Relaxed structures: MoSTe on Mo0.75W0.25Te2

In the stack, the two sheets are strained by up to about 3% to share a cell.

The stack (Mo22S13Te37W3), relaxed in r2SCAN+rVV10:
75
Lattice="12.1826 0 0 -6.0913 10.5504 0 0 0 24.8979" pbc="T T F"
Te 2.029 0.002 6.991
Te -1.013 1.758 6.992
Te 5.076 1.758 6.99
Te 2.029 3.515 6.992
Te 8.121 3.519 6.992
Te -1.015 5.275 6.99
Te 5.078 5.275 6.992
Te 2.029 7.035 6.992
Te 8.121 7.032 6.991
Te -1.013 8.792 6.992
Te 5.076 8.792 6.989
Te 2.029 10.549 6.992
Mo 6.09 0.004 8.797
Mo 3.049 1.76 8.797
W 9.136 1.758 8.797
Mo -0.003 3.52 8.798
Mo 6.09 3.514 8.797
Mo -3.041 5.275 8.797
W 3.046 5.275 8.798
Mo -0.001 7.031 8.798
Mo 6.091 7.035 8.796
W -3.045 8.793 8.797
Mo 3.048 8.791 8.797
Mo 6.089 10.547 8.796
Te 2.028 0.005 10.597
Te 5.076 1.761 10.607
Te 11.165 1.757 10.601
Te 2.027 3.516 10.604
Te 8.121 3.518 10.606
Te -1.016 5.276 10.608
Te 5.08 5.273 10.604
Te -4.058 7.032 10.6
Te 2.03 7.033 10.606
Te -1.011 8.796 10.604
Te 5.077 8.788 10.6
Te 2.028 10.548 10.605
Te 5.465 0.437 14.546
Te 8.746 1.255 14.546
Te -0.154 2.065 14.55
Te 3.124 2.874 14.547
Te 6.4 3.687 14.544
Te -2.502 4.499 14.545
Te 0.78 5.31 14.544
Te 4.056 6.124 14.546
Te -1.566 7.741 14.547
Te 1.715 8.557 14.545
Te 7.334 6.933 14.551
Te 4.995 9.372 14.553
Te -3.906 10.176 14.554
Mo 0.31 0.171 16.432
Mo 3.591 0.981 16.43
Mo 6.87 1.793 16.427
Mo 10.15 2.605 16.428
Mo 1.248 3.417 16.429
Mo 4.527 4.228 16.428
Mo 7.806 5.039 16.428
Mo -1.095 5.85 16.428
Mo 2.184 6.663 16.428
Mo 5.463 7.475 16.43
Mo -3.439 8.284 16.431
Mo -0.159 9.097 16.429
Mo 3.121 9.91 16.429
S 5.465 0.441 17.889
S 8.744 1.252 17.89
S -0.159 2.064 17.89
S 3.122 2.875 17.89
S 6.401 3.686 17.89
S -2.501 4.498 17.89
S 0.779 5.311 17.889
S 4.057 6.123 17.89
S 7.338 6.933 17.89
S -1.564 7.744 17.889
S 1.716 8.555 17.891
S 4.994 9.367 17.89
S -3.907 10.179 17.89
